Relaxed point defects in La2Mo2O9 (P1)

Each is one defect in a periodic cell, named by the atoms that it adds and removes. Nearby atoms may have rearranged, and its site needn't be the most stable one. Unless it was free, the lattice is the bulk crystal's, which may come from another functional.

One interstitial Mo atom (La8Mo9O36, charge +6), loosely relaxed in r2SCAN:
53
Lattice="-0.2969 -7.0054 -7.063 6.8238 -7.2536 0.1261 -7.2722 -7.1497 0.3874" pbc="T T T"
Mo -4.274 -15.681 -6.645
Mo 2.746 -15.609 -6.622
Mo -1.006 -10.124 -6.598
La -0.881 -21.127 -6.514
La -0.724 -14.148 -6.435
O 0.444 -9.246 -6.208
O 3.016 -12.22 -5.724
O -2.199 -9.163 -5.732
O -3.607 -11.789 -5.63
O -0.965 -11.662 -5.544
O -1.541 -18.933 -5.323
O 1.054 -6.479 -5.022
O -4.054 -16.146 -4.938
O 2.15 -15.99 -4.943
Mo 4.417 -12.193 -4.605
La -5.916 -11.047 -4.642
La 1.347 -10.938 -4.453
O 0.734 -13.46 -4.447
O -2.1 -6.595 -4.253
Mo -2.536 -11.997 -4.195
O -0.247 -16.092 -4.129
O -2.195 -13.716 -4.103
O 0.402 -8.789 -3.596
O 3.575 -11.135 -3.357
Mo 1.192 -7.225 -3.428
Mo 0.863 -14.817 -3.346
O 6.076 -11.259 -3.331
O -1.253 -10.894 -3.161
La 4.889 -8.851 -3.172
O -3.754 -11.451 -3.052
La -2.082 -8.604 -2.786
O 2.84 -7.484 -2.847
O 1.372 -5.278 -2.816
O -4.365 -7.547 -2.656
O 1.093 -11.716 -2.3
O -0.253 -6.843 -2.134
O -0.256 -14.581 -1.986
Mo -0.257 -4.839 -1.924
O -0.934 -2.797 -1.296
Mo -0.323 -11.255 -1.248
La 3.163 -5.42 -1.12
O -1.684 -12.369 -0.957
La -4.02 -5.353 -1.016
O -0.588 -9.567 -0.872
O -1.673 -5.33 -0.914
O -4.142 -10.085 -0.583
O 2.917 -10.033 -0.515
O 0.803 -4.554 -0.474
O -2.527 -7.851 -0.254
O 4.38 -7.558 -0.302
O 1.761 -7.483 -0.121
O -5.129 -7.359 0.03
O 0.705 -11.915 0.168

One interstitial Mo atom (La8Mo9O36, charge +1, atomic moments summing to 0.9 μB), loosely relaxed in r2SCAN:
53
Lattice="-0.2969 -7.0054 -7.063 6.8238 -7.2536 0.1261 -7.2722 -7.1497 0.3874" pbc="T T T"
La 6.328 -14.188 -6.92
Mo -4.204 -15.662 -6.475
O 3.215 -12.791 -5.958
O 1.721 -9.22 -5.937
O 4.258 -15.28 -5.584
O 1.845 -15.907 -5.5
O -3.923 -12.218 -5.501
O 5.822 -12.278 -5.366
O -2.995 -15.408 -5.183
O -1.277 -12.394 -5.202
O 1.04 -6.46 -4.897
La 0.815 -11.102 -4.726
O 0.904 -13.55 -4.627
La -6.007 -11.083 -4.637
Mo 2.814 -14.253 -4.517
Mo 4.298 -12.173 -4.405
O -0.381 -8.915 -4.26
Mo -2.724 -12.149 -4.154
O 3.271 -10.713 -4.193
O -0.445 -16.176 -3.98
Mo 0.743 -7.676 -3.652
O -3.65 -10.782 -3.406
Mo 0.633 -14.884 -3.309
La 4.58 -8.921 -3.189
O -2.886 -6.234 -3.17
O -3.043 -13.488 -3.058
O 2.212 -8.428 -3.105
O -1.192 -11.18 -2.977
O 5.543 -11.186 -2.968
O -4.536 -8.347 -3.014
O 1.276 -4.478 -2.672
La -2.288 -8.952 -2.494
O 1.276 -11.686 -2.346
O -0.18 -7.038 -2.29
O -0.091 -14.135 -1.91
Mo -0.139 -4.072 -1.53
Mo -0.188 -11.355 -1.266
La 3.188 -5.301 -1.222
O -0.229 -2.364 -1.129
O 4.498 -7.692 -1.045
O -0.39 -9.634 -0.882
La -3.801 -5.452 -0.935
O 3.281 -10.132 -0.768
O -1.447 -5.069 -0.753
O -1.6 -12.321 -0.657
O -2.533 -7.593 -0.604
O 1.963 -7.443 -0.581
O -3.555 -10.038 -0.531
O 0.983 -4.769 -0.142
Mo 3.241 -8.58 0.041
O -5.016 -7.335 -0.048
O 0.818 -11.958 0.191
La -0.353 -7.104 0.22

One interstitial Mo atom (La8Mo9O36, charge +3, atomic moments summing to 0.9 μB), loosely relaxed in r2SCAN:
53
Lattice="-0.2969 -7.0054 -7.063 6.8238 -7.2536 0.1261 -7.2722 -7.1497 0.3874" pbc="T T T"
La 6.394 -14.305 -6.876
La -0.983 -14.214 -6.718
Mo -4.229 -15.638 -6.497
O 1.774 -9.136 -5.845
O 3.135 -12.807 -5.683
O 2.094 -16.16 -5.613
O -3.865 -12.366 -5.518
O 5.838 -12.272 -5.402
O -2.898 -15.278 -5.316
O -1.204 -12.332 -5.106
O -2.097 -7.992 -5.127
O 0.976 -6.581 -4.872
Mo 3.099 -14.583 -4.836
O 0.839 -13.864 -4.692
La 1.044 -11.26 -4.683
La -5.936 -11.247 -4.664
O 3.457 -10.51 -4.355
Mo 4.515 -11.959 -4.272
Mo -2.718 -12.153 -4.142
O -0.407 -16.307 -4.003
O -0.096 -9.235 -3.997
Mo 0.783 -7.759 -3.554
O -3.69 -10.751 -3.518
Mo 0.57 -14.993 -3.344
O 3.659 -13.28 -3.288
O -4.538 -8.204 -3.179
La 4.625 -8.815 -3.07
O -3.048 -13.452 -2.998
O 5.545 -11.154 -2.952
O -1.329 -11.253 -2.782
O 2.313 -8.21 -2.794
O 1.238 -4.566 -2.605
La -2.217 -9.01 -2.524
O -0.335 -7.148 -2.356
O 1.155 -11.89 -2.332
O -0.391 -14.362 -2.049
Mo -0.012 -4.057 -1.366
Mo -0.25 -11.423 -1.203
O -0.279 -2.319 -1.18
O 3.227 -10.138 -1.071
La 3.245 -5.296 -1.119
La -3.824 -5.402 -0.998
O -0.405 -9.69 -0.797
O 4.312 -7.653 -0.841
O -2.641 -7.565 -0.754
O -1.355 -5.073 -0.751
O -1.579 -12.453 -0.527
O -3.575 -10.041 -0.513
O 1.579 -7.303 -0.465
Mo 2.809 -8.58 -0.275
O -5.077 -7.376 -0.155
O 1.124 -4.498 -0.024
O 0.853 -12.002 0.214

One interstitial Mo atom (La8Mo9O36, charge +5, atomic moments summing to 0.9 μB), loosely relaxed in r2SCAN:
53
Lattice="-0.2969 -7.0054 -7.063 6.8238 -7.2536 0.1261 -7.2722 -7.1497 0.3874" pbc="T T T"
Mo -2.112 -10.317 -6.743
Mo -4.177 -15.75 -6.583
Mo 2.707 -15.53 -6.616
La -0.904 -14.589 -6.569
O 1.894 -9.265 -5.863
O 2.811 -12.392 -5.736
O -3.657 -11.835 -5.705
O 5.71 -12.091 -5.468
O -1.248 -11.539 -5.539
O -2.557 -9.132 -5.396
O -2.847 -15.509 -5.349
O 1.752 -15.915 -5.14
O 1.05 -6.514 -5.104
La -6.012 -11.113 -4.651
La 0.904 -11.004 -4.654
O 0.384 -13.493 -4.561
Mo 4.175 -12.249 -4.603
O -0.474 -16.13 -4.329
Mo -2.669 -11.831 -4.109
O -0.101 -8.693 -3.926
O 3.634 -10.871 -3.626
O -2.565 -6.349 -3.625
Mo 0.632 -14.887 -3.504
Mo 0.985 -7.35 -3.531
La 4.801 -8.795 -3.351
O -2.807 -13.376 -3.335
O -3.862 -10.798 -3.28
O -1.258 -11.031 -3.092
O 2.484 -8.078 -3.054
O -0.315 -3.629 -3.035
O 1.552 -5.446 -2.887
La -2.347 -8.736 -2.76
O -4.626 -7.692 -2.819
O 1.129 -11.775 -2.387
O -0.462 -14.714 -2.098
O -0.272 -6.812 -2.113
Mo 0.013 -4.879 -1.825
Mo -0.205 -11.343 -1.227
La -3.934 -5.651 -1.204
La 3.303 -5.386 -1.174
O -1.647 -4.929 -0.988
O -1.532 -12.479 -0.874
O -0.491 -9.634 -0.879
O -2.589 -7.585 -0.696
O -3.553 -10.102 -0.617
O 3.292 -10.083 -0.524
O 1.054 -4.544 -0.462
O -0.648 -2.389 -0.543
O 1.795 -7.518 -0.354
O -5.047 -7.453 -0.147
O 4.359 -7.402 -0.05
O 0.814 -11.967 0.154
La -0.474 -14.365 0.496

One interstitial Mo atom (La8Mo9O36, charge +6), loosely relaxed in HSE06:
53
Lattice="-0.2969 -7.0054 -7.063 6.8238 -7.2536 0.1261 -7.2722 -7.1497 0.3874" pbc="T T T"
Mo -4.252 -15.679 -6.656
Mo 2.745 -15.603 -6.635
Mo -0.998 -10.125 -6.6
La -0.882 -21.113 -6.509
La -0.716 -14.114 -6.444
O 0.442 -9.269 -6.209
O -2.174 -9.147 -5.771
O 3.014 -12.221 -5.714
O -3.603 -11.792 -5.614
O -0.975 -11.655 -5.553
O -1.56 -18.925 -5.309
O -4.029 -16.15 -4.978
O 2.167 -16.001 -4.978
O 1.028 -6.487 -5.007
Mo 4.408 -12.187 -4.612
La -5.911 -11.058 -4.621
O 0.711 -13.481 -4.423
La 1.33 -10.946 -4.438
O -2.106 -6.573 -4.254
Mo -2.535 -11.99 -4.193
O -0.211 -16.119 -4.086
O -2.198 -13.687 -4.088
O 0.435 -8.783 -3.585
O 3.575 -11.119 -3.387
Mo 1.199 -7.222 -3.427
Mo 0.856 -14.824 -3.324
O 6.077 -11.274 -3.32
O -1.263 -10.884 -3.161
La 4.895 -8.861 -3.159
O -3.75 -11.477 -3.056
O 2.84 -7.482 -2.871
La -2.06 -8.59 -2.789
O 1.366 -5.284 -2.807
O -4.372 -7.553 -2.667
O 1.085 -11.703 -2.283
O -0.247 -6.848 -2.149
O -0.255 -14.582 -1.981
Mo -0.265 -4.856 -1.934
O -0.932 -2.823 -1.289
Mo -0.33 -11.254 -1.242
La 3.155 -5.408 -1.119
O -1.68 -12.355 -0.956
O -1.679 -5.356 -0.958
La -4.033 -5.343 -0.985
O -0.602 -9.587 -0.872
O -4.135 -10.071 -0.581
O 2.917 -10.008 -0.524
O 0.78 -4.565 -0.494
O -2.517 -7.855 -0.258
O 4.369 -7.544 -0.299
O 1.759 -7.489 -0.115
O -5.118 -7.371 0.044
O 0.69 -11.908 0.168

One interstitial Mo atom (La8Mo9O36, charge +5, atomic moments summing to 0.9 μB), loosely relaxed in HSE06:
53
Lattice="-0.2969 -7.0054 -7.063 6.8238 -7.2536 0.1261 -7.2722 -7.1497 0.3874" pbc="T T T"
Mo -2.093 -10.312 -6.749
Mo -4.179 -15.768 -6.592
Mo 2.713 -15.524 -6.609
La -0.918 -14.602 -6.604
O 1.939 -9.321 -5.882
O 2.819 -12.362 -5.722
O -3.654 -11.814 -5.702
O -1.248 -11.527 -5.525
O -2.843 -15.525 -5.379
O 5.694 -12.079 -5.447
O -2.554 -9.109 -5.419
O 1.772 -15.916 -5.153
O 0.993 -6.522 -5.08
O 0.355 -13.519 -4.567
Mo 4.173 -12.238 -4.597
La -5.996 -11.134 -4.641
La 0.883 -11.022 -4.636
O -0.444 -16.158 -4.311
Mo -2.663 -11.816 -4.118
O -0.064 -8.71 -3.887
O 3.667 -10.869 -3.616
O -2.569 -6.339 -3.641
Mo 0.616 -14.888 -3.506
Mo 0.98 -7.349 -3.52
O -2.795 -13.357 -3.382
La 4.786 -8.778 -3.403
O -3.858 -10.806 -3.297
O -1.268 -11.025 -3.086
O 2.49 -8.04 -3.077
O -0.299 -3.629 -3.001
O 1.551 -5.449 -2.868
La -2.367 -8.735 -2.788
O -4.65 -7.68 -2.837
O 1.116 -11.773 -2.371
O -0.474 -14.709 -2.122
O -0.262 -6.816 -2.117
Mo 0.018 -4.885 -1.826
Mo -0.209 -11.351 -1.22
La -3.935 -5.665 -1.176
La 3.303 -5.374 -1.156
O -1.625 -4.954 -0.981
O -1.536 -12.467 -0.878
O -0.492 -9.662 -0.868
O -2.592 -7.597 -0.722
O -3.562 -10.093 -0.631
O 3.301 -10.039 -0.513
O 1.047 -4.551 -0.47
O -0.646 -2.378 -0.53
O 1.798 -7.54 -0.339
O -5.039 -7.465 -0.11
O 4.347 -7.38 -0.017
O 0.799 -11.972 0.154
La -0.486 -14.348 0.479

One interstitial Mo atom (La8Mo9O36, charge +4), loosely relaxed in HSE06:
53
Lattice="-0.2969 -7.0054 -7.063 6.8238 -7.2536 0.1261 -7.2722 -7.1497 0.3874" pbc="T T T"
La -0.604 -14.183 -6.759
Mo -4.508 -15.665 -6.418
O 2.032 -17.171 -6.178
O 1.198 -8.935 -6.094
O -2.567 -8.501 -5.769
O 4.724 -13.015 -5.526
O -4.025 -12.434 -5.359
O -1.542 -17.521 -5.326
O -1.309 -12.404 -5.221
O -3.523 -15.217 -5.082
O 0.582 -6.259 -4.865
O 1.247 -13.347 -4.552
La -5.97 -11.019 -4.559
La 0.703 -10.95 -4.63
O -0.674 -15.293 -4.291
O 3.216 -10.877 -4.327
Mo -2.744 -12.155 -4.172
Mo 4.384 -12.157 -4.076
O -0.377 -8.781 -4.004
O -3.582 -10.67 -3.573
Mo 0.646 -7.425 -3.533
Mo 0.621 -14.492 -3.418
O 5.768 -11.316 -3.265
La 4.523 -8.767 -3.16
O -5.041 -8.5 -3.219
O 2.228 -7.935 -3.055
O -2.962 -13.396 -2.983
O -1.155 -11.226 -2.983
La -2.627 -8.598 -3.028
O -3.058 -6.089 -3.05
O 1.349 -4.671 -2.615
O 1.409 -11.409 -2.307
O -0.206 -6.88 -2.114
O -0.102 -13.773 -1.972
Mo -0.191 -11.511 -1.388
Mo 0.009 -4.202 -1.439
O 3.719 -10.01 -1.251
O -0.141 -2.487 -1.33
La 3.113 -5.672 -1.155
O 4.514 -7.644 -1.001
O -1.453 -5.04 -0.872
O -0.174 -9.712 -0.809
La -3.891 -4.957 -0.764
O -1.96 -12.071 -0.623
O -2.355 -8.519 -0.533
O -4.736 -7.335 -0.372
O 2.087 -7.582 0.021
O 0.987 -4.808 -0.041
O 0.554 -12.295 0.112
O -3.811 -10.422 0.06
Mo -1.803 -10.316 0.136
Mo 3.36 -8.885 0.14
La 6.623 -7.359 0.076

One interstitial Mo atom (La8Mo9O36, charge +3, atomic moments summing to 0.9 μB), loosely relaxed in HSE06:
53
Lattice="-0.2969 -7.0054 -7.063 6.8238 -7.2536 0.1261 -7.2722 -7.1497 0.3874" pbc="T T T"
La 6.352 -14.296 -6.864
La -1.009 -14.214 -6.743
Mo -4.227 -15.66 -6.527
O 1.822 -9.218 -5.897
O 3.15 -12.805 -5.653
O 2.07 -16.173 -5.581
O -3.868 -12.378 -5.509
O -2.907 -15.309 -5.353
O 5.785 -12.188 -5.393
O -1.23 -12.289 -5.133
O -2.051 -7.905 -5.084
Mo 3.064 -14.6 -4.894
O 0.901 -6.58 -4.889
O 0.772 -13.875 -4.678
La -5.923 -11.253 -4.682
La 1.024 -11.276 -4.665
O 3.448 -10.543 -4.333
Mo -2.718 -12.134 -4.155
Mo 4.527 -11.941 -4.201
O -0.383 -16.352 -3.977
O -0.032 -9.238 -3.977
O -3.676 -10.735 -3.563
Mo 0.771 -7.736 -3.553
Mo 0.572 -15.022 -3.355
O 3.797 -13.279 -3.256
O -4.542 -8.182 -3.181
La 4.603 -8.781 -3.053
O -3.015 -13.427 -3.021
O 5.51 -11.14 -2.949
O 2.325 -8.109 -2.856
O -1.336 -11.246 -2.783
La -2.213 -8.984 -2.573
O 1.205 -4.549 -2.595
O 1.141 -11.895 -2.32
O -0.321 -7.159 -2.34
O -0.388 -14.428 -2.06
Mo 0.021 -4.074 -1.317
Mo -0.263 -11.415 -1.217
O 3.245 -10.113 -1.062
La 3.282 -5.308 -1.092
O -0.266 -2.365 -1.143
La -3.845 -5.409 -0.972
O -0.424 -9.711 -0.809
O -2.653 -7.562 -0.778
O 4.31 -7.637 -0.848
O -1.345 -5.073 -0.797
O -3.569 -10.04 -0.557
O -1.566 -12.456 -0.544
O 1.581 -7.354 -0.45
Mo 2.827 -8.578 -0.23
O -5.079 -7.391 -0.123
O 1.132 -4.538 -0.003
O 0.836 -11.988 0.205

One interstitial Mo atom (La8Mo9O36, charge +2), loosely relaxed in HSE06:
53
Lattice="-0.2969 -7.0054 -7.063 6.8238 -7.2536 0.1261 -7.2722 -7.1497 0.3874" pbc="T T T"
Mo -4.202 -15.68 -6.47
O 3.266 -12.756 -5.936
O 1.762 -9.268 -5.95
O 4.196 -15.194 -5.562
O 1.875 -15.895 -5.471
O -3.896 -12.231 -5.475
O 5.815 -12.202 -5.348
O -3 -15.416 -5.197
O -1.268 -12.443 -5.155
O 0.97 -6.464 -4.901
La 0.758 -11.091 -4.723
O 1.036 -13.543 -4.617
La -5.983 -11.128 -4.634
Mo 2.89 -14.225 -4.479
Mo 4.306 -12.085 -4.431
O -0.374 -8.918 -4.27
O 3.27 -10.69 -4.178
Mo -2.717 -12.157 -4.128
O -0.403 -16.21 -4.004
Mo 0.723 -7.676 -3.657
Mo 0.684 -14.945 -3.39
O -3.647 -10.801 -3.399
La 4.588 -8.884 -3.173
O -2.889 -6.191 -3.222
O 2.207 -8.382 -3.139
O -3.056 -13.471 -3.04
O -1.192 -11.183 -2.974
O 5.523 -11.124 -2.951
O -4.481 -8.297 -3.017
O 1.24 -4.463 -2.662
La -2.271 -9 -2.464
O 1.254 -11.728 -2.343
O -0.196 -7.074 -2.298
O -0.078 -14.246 -2.014
Mo -0.156 -4.052 -1.527
Mo -0.177 -11.382 -1.266
La 3.171 -5.271 -1.208
O -0.234 -2.375 -1.095
O 4.474 -7.715 -0.996
O -0.386 -9.689 -0.873
La -3.804 -5.469 -0.903
O 3.199 -10.097 -0.771
O -1.462 -5.047 -0.767
O -1.572 -12.374 -0.705
O -2.541 -7.587 -0.621
O 1.936 -7.447 -0.569
O -3.527 -10.044 -0.517
O 0.954 -4.767 -0.149
Mo 3.175 -8.57 0.03
O -5.011 -7.361 -0.031
La 6.644 -7.161 0.108
O 0.81 -12.007 0.183
La -0.41 -7.062 0.187

One interstitial Mo atom (La8Mo9O36, charge +1, atomic moments summing to 0.9 μB), loosely relaxed in HSE06:
53
Lattice="-0.2969 -7.0054 -7.063 6.8238 -7.2536 0.1261 -7.2722 -7.1497 0.3874" pbc="T T T"
La 6.309 -14.168 -6.926
Mo -4.195 -15.687 -6.47
O 1.774 -9.292 -5.95
O 3.198 -12.771 -5.93
O 4.282 -15.239 -5.628
O 1.878 -15.918 -5.537
O -3.937 -12.214 -5.484
O 5.793 -12.283 -5.333
O -2.995 -15.451 -5.185
O -1.306 -12.346 -5.213
O 1.007 -6.465 -4.885
La 0.785 -11.119 -4.703
O 0.874 -13.566 -4.612
La -6.014 -11.089 -4.633
Mo 2.788 -14.261 -4.529
Mo 4.273 -12.166 -4.407
O -0.357 -8.92 -4.256
Mo -2.735 -12.134 -4.158
O 3.258 -10.742 -4.141
O -0.42 -16.172 -3.952
Mo 0.743 -7.677 -3.652
O -3.645 -10.782 -3.415
Mo 0.649 -14.894 -3.293
La 4.578 -8.931 -3.177
O -2.909 -6.227 -3.193
O -3.035 -13.471 -3.083
O -4.525 -8.369 -3.06
O 2.219 -8.398 -3.135
O -1.198 -11.177 -2.961
O 5.538 -11.167 -2.966
O 1.258 -4.472 -2.673
La -2.295 -8.939 -2.487
O 1.251 -11.673 -2.328
O -0.166 -7.064 -2.289
O -0.02 -14.144 -1.885
Mo -0.15 -4.069 -1.545
Mo -0.199 -11.354 -1.257
La 3.182 -5.293 -1.21
O 4.507 -7.672 -1.066
O -0.228 -2.388 -1.126
O -0.4 -9.656 -0.872
La -3.807 -5.465 -0.929
O 3.314 -10.097 -0.786
O -1.452 -5.065 -0.783
O -1.597 -12.321 -0.66
O -2.524 -7.586 -0.6
O 1.998 -7.431 -0.575
O -3.535 -10.034 -0.539
O 0.958 -4.786 -0.163
Mo 3.266 -8.565 0.03
O -4.996 -7.358 -0.002
O 0.803 -11.96 0.194
La -0.351 -7.056 0.196

One interstitial Mo atom (La8Mo9O36), loosely relaxed in HSE06:
53
Lattice="-0.2969 -7.0054 -7.063 6.8238 -7.2536 0.1261 -7.2722 -7.1497 0.3874" pbc="T T T"
Mo 2.801 -15.645 -6.68
O -5.479 -14.795 -6.568
O -3.768 -12.626 -6.078
O -2.516 -15.176 -5.762
O 1.562 -16.382 -5.688
O 3.278 -12.152 -5.682
O -2.66 -8.223 -5.664
O 5.86 -12.581 -5.313
O -1.128 -12.378 -5.259
Mo -4.262 -14.266 -4.968
La 1.175 -11.157 -4.841
O 2.59 -8.976 -4.672
La -6.277 -10.994 -4.603
O -0.06 -9.046 -4.568
Mo -2.721 -12.251 -4.479
O 1.193 -13.562 -4.279
Mo 4.394 -12.262 -4.31
O -5.916 -13.333 -4.211
O -3.704 -10.806 -4.196
O -0.597 -15.804 -3.731
Mo 1.142 -7.868 -3.718
O -2.829 -6.426 -3.564
O 3.338 -11.126 -3.297
O 5.821 -11.084 -3.321
La -2.185 -8.84 -3.324
Mo 0.764 -14.829 -3.18
O -3.167 -13.676 -3.244
O -4.716 -8.625 -2.989
La 4.39 -8.941 -2.902
O -1.618 -11.26 -2.834
O 1.408 -4.283 -2.651
O -0.32 -7.312 -2.572
O 0.908 -11.307 -2.428
O 2.176 -8.011 -2.326
O 0.358 -14.016 -1.67
Mo -0.065 -4.02 -1.632
Mo -0.523 -11.242 -1.282
La 3.203 -5.543 -1.274
La 2.765 -12.314 -1.152
O -2.883 -7.578 -1.236
O -1.485 -5.052 -1.197
O -0.319 -2.344 -1.223
O -0.874 -9.573 -0.863
O 4.409 -7.625 -0.914
O 3.367 -10.019 -0.734
O -1.714 -12.397 -0.541
La -0.486 -7.062 -0.203
O 0.883 -4.739 -0.236
O -3.855 -10.32 -0.144
O 0.689 -11.781 0.069
Mo -3.557 -8.614 0.06
La 6.48 -7.275 0.095
O 2.026 -7.198 0.055

Mo in place of one La atom (La7Mo9O36, charge +1), loosely relaxed in r2SCAN:
52
Lattice="-0.2969 -7.0054 -7.063 6.8238 -7.2536 0.1261 -7.2722 -7.1497 0.3874" pbc="T T T"
Mo 2.874 -15.729 -6.604
Mo -4.411 -15.795 -6.377
O -2.89 -15.153 -5.731
O 2.98 -12.461 -5.629
O 1.615 -9.069 -5.551
O 1.707 -16.528 -5.537
O 5.664 -12.261 -5.496
O -1.395 -12.351 -5.356
O -4.052 -12.033 -5.405
O -2.715 -8.079 -5.391
O 0.963 -6.494 -4.923
O 0.655 -13.75 -4.717
La 0.883 -11.273 -4.649
La -6.289 -11.152 -4.601
Mo 4.25 -12.146 -4.4
Mo -2.688 -11.94 -4.208
O -0.564 -16.187 -3.967
O 3.424 -10.641 -3.856
O -0.566 -8.756 -3.863
O -3.07 -10.263 -3.616
Mo 0.815 -7.64 -3.571
Mo 0.568 -14.911 -3.398
O -2.735 -6.232 -3.363
Mo -2.659 -8.373 -3.307
O 5.797 -11.273 -3.087
O -4.616 -8.177 -3.081
O -3.088 -13.182 -3.008
O -0.92 -11.393 -3.035
O 2.345 -8.311 -3.027
La 4.694 -8.919 -2.72
O 1.403 -11.796 -2.286
O -5.776 -11.445 -2.217
O 0.319 -6.678 -2.194
O -0.308 -14.327 -1.981
O -2.269 -8.126 -1.655
Mo -0.046 -4.191 -1.552
Mo -0.216 -11.369 -1.311
La 3.165 -5.504 -1.109
O -0.291 -2.499 -1.092
La -3.847 -5.286 -0.871
O -1.46 -5.252 -0.929
O -0.187 -9.704 -0.794
O 4.486 -7.625 -0.756
O -1.665 -12.235 -0.667
O 3.519 -10.074 -0.679
O -4.907 -7.51 -0.275
O -3.829 -10.24 -0.22
O 1.99 -7.517 -0.174
O 0.942 -4.869 -0.106
La -0.415 -7.234 0.125
La 6.643 -7.146 0.095
O 0.757 -12.213 0.161

Mo in place of one La atom (La7Mo9O36, charge -1, atomic moments summing to 1.8 μB), loosely relaxed in r2SCAN:
52
Lattice="-0.2969 -7.0054 -7.063 6.8238 -7.2536 0.1261 -7.2722 -7.1497 0.3874" pbc="T T T"
La 6.225 -14.442 -6.839
La -0.784 -14.14 -6.793
Mo -4.194 -15.76 -6.511
O 1.853 -9.467 -5.942
O 2.016 -16.687 -5.78
O -3.679 -12.014 -5.813
O -2.478 -8.235 -5.842
O 3.006 -12.477 -5.666
O 5.666 -12.486 -5.356
O -2.899 -15.52 -5.256
O -1.229 -12.46 -5.167
Mo -5.241 -11.088 -4.941
La 0.811 -11.355 -4.762
O 0.737 -14.076 -4.671
O -5.846 -12.993 -4.491
O -0.197 -8.036 -4.549
Mo 4.237 -12.161 -4.37
Mo -2.705 -11.911 -4.121
O 0.22 -16.863 -3.946
O 3.277 -10.67 -3.905
O -3.799 -10.375 -3.66
Mo 0.834 -6.932 -3.575
Mo 0.706 -15.253 -3.353
O -2.858 -6.17 -3.3
O -1.267 -10.832 -3.191
La 4.497 -8.794 -3.056
O 2.203 -7.884 -3.065
O -3.097 -13.207 -3.031
O 5.603 -11.198 -2.99
La -2.235 -8.652 -2.805
O -4.611 -7.924 -2.6
O 1.25 -4.987 -2.577
O 1.047 -11.923 -2.303
O -0.583 -14.752 -2.25
O -0.342 -6.954 -2.157
Mo -0.186 -4.221 -1.562
Mo -0.175 -11.272 -1.101
O 3.447 -9.979 -1.126
La 3.138 -5.43 -1.072
O -0.089 -2.533 -1.076
O 4.457 -7.537 -1.015
La -3.865 -5.563 -1.007
O -0.473 -9.534 -0.936
O -1.549 -12.324 -0.744
O -2.644 -7.581 -0.676
O -1.549 -5.023 -0.743
O -3.553 -10.079 -0.612
O 1.988 -7.46 -0.213
O 0.914 -4.903 -0.073
Mo 3.272 -8.701 0.142
O -5.105 -7.396 0.103
O 0.815 -11.687 0.356

Mo in place of one La atom (La7Mo9O36, charge -3, atomic moments summing to 1.8 μB), loosely relaxed in r2SCAN:
52
Lattice="-0.2969 -7.0054 -7.063 6.8238 -7.2536 0.1261 -7.2722 -7.1497 0.3874" pbc="T T T"
Mo 3 -15.783 -6.778
La -0.81 -14.089 -6.748
Mo -4.118 -15.643 -6.556
O 1.692 -16.889 -6.061
Mo -0.035 -17.715 -5.943
O 1.925 -9.104 -5.78
O -3.676 -12.558 -5.656
O 3.206 -12.253 -5.717
O -2.649 -8.243 -5.563
O -2.797 -15.347 -5.337
O -1.439 -18.819 -5.103
O -1.155 -12.176 -4.965
O 0.61 -6.498 -4.912
La 1.149 -11.208 -4.74
O 0.927 -13.702 -4.614
O -0.321 -16.191 -4.455
Mo 4.438 -11.981 -4.271
Mo -2.801 -12.002 -4.217
O -0.187 -9.1 -4.184
O -3.646 -10.484 -3.942
O 3.296 -10.587 -3.765
Mo 0.747 -7.688 -3.638
Mo 0.603 -14.998 -3.486
O -2.703 -6.131 -3.351
O -3.138 -13.209 -2.967
O 2.36 -8.023 -3.041
O 5.723 -11.024 -2.919
La 4.616 -8.801 -2.946
O -4.746 -8.26 -2.862
La -2.39 -8.736 -2.828
O -1.49 -10.832 -2.649
O 1.368 -4.676 -2.493
O 1.129 -11.767 -2.273
O -0.537 -14.536 -2.21
O -0.232 -7.236 -2.234
Mo -0.001 -4.078 -1.501
Mo -0.331 -11.326 -1.161
O 3.669 -10.11 -0.952
La 3.198 -5.505 -0.997
La -3.825 -5.336 -0.968
O 0.005 -2.364 -1.036
O 4.451 -7.649 -0.913
O -2.613 -7.532 -0.767
O -1.354 -5.127 -0.827
O -1.613 -12.527 -0.625
O -3.59 -10.06 -0.535
O -0.558 -9.549 -0.319
O -5.044 -7.444 -0.184
O 1.971 -7.489 -0.114
O 0.998 -4.771 0.019
La 6.689 -7.241 0.061
O 0.798 -12.399 0.25

Mo in place of one La atom (La7Mo9O36, charge -2, atomic moments summing to 0.9 μB), loosely relaxed in r2SCAN:
52
Lattice="-0.2969 -7.0054 -7.063 6.8238 -7.2536 0.1261 -7.2722 -7.1497 0.3874" pbc="T T T"
Mo -4.049 -15.777 -6.595
Mo 3.058 -15.63 -6.56
O 2.113 -9.576 -5.996
O -2.166 -8.033 -5.818
O -3.969 -12.484 -5.603
O 3.078 -12.43 -5.65
O -2.739 -15.435 -5.337
O -1.36 -12.064 -5.334
O -1.684 -18.698 -5.144
O 2.155 -15.763 -5.016
O 0.517 -6.18 -4.944
La 0.895 -11.279 -4.754
O 0.47 -13.826 -4.662
Mo -2.868 -11.97 -4.343
Mo 4.242 -11.942 -4.3
O 0.016 -8.885 -4.308
O 0.025 -16.738 -3.873
Mo -7.119 -11.454 -3.779
O 3.129 -10.578 -3.767
O -3.616 -10.463 -3.803
Mo 0.729 -7.433 -3.628
Mo 0.807 -15.148 -3.497
O -2.701 -6.094 -3.343
La 4.621 -8.562 -3.241
O -3.003 -13.199 -3.07
O 2.351 -7.8 -3.141
O 5.425 -10.789 -2.986
O -1.213 -10.983 -2.946
La -2.335 -8.751 -2.756
O 1.44 -4.95 -2.725
O -4.605 -7.753 -2.586
O 1.17 -11.777 -2.403
O -0.447 -14.647 -2.268
O -0.294 -7.255 -2.208
Mo -0.05 -4.174 -1.601
Mo -0.296 -11.347 -1.291
La 3.173 -5.524 -1.089
O 0.109 -2.485 -1.125
O 4.398 -7.724 -1.037
La -3.915 -5.508 -1.022
O -1.46 -5.128 -0.984
O -1.687 -12.413 -0.766
O -3.471 -10.034 -0.806
O -0.385 -9.678 -0.723
O -2.571 -7.578 -0.738
O 3.295 -10.223 -0.222
O 2.013 -7.539 -0.198
O 0.988 -4.982 -0.127
O 0.695 -12.284 -0.022
O -5.009 -7.51 0.094
La -0.44 -7.068 0.241
La -0.652 -14.404 0.279
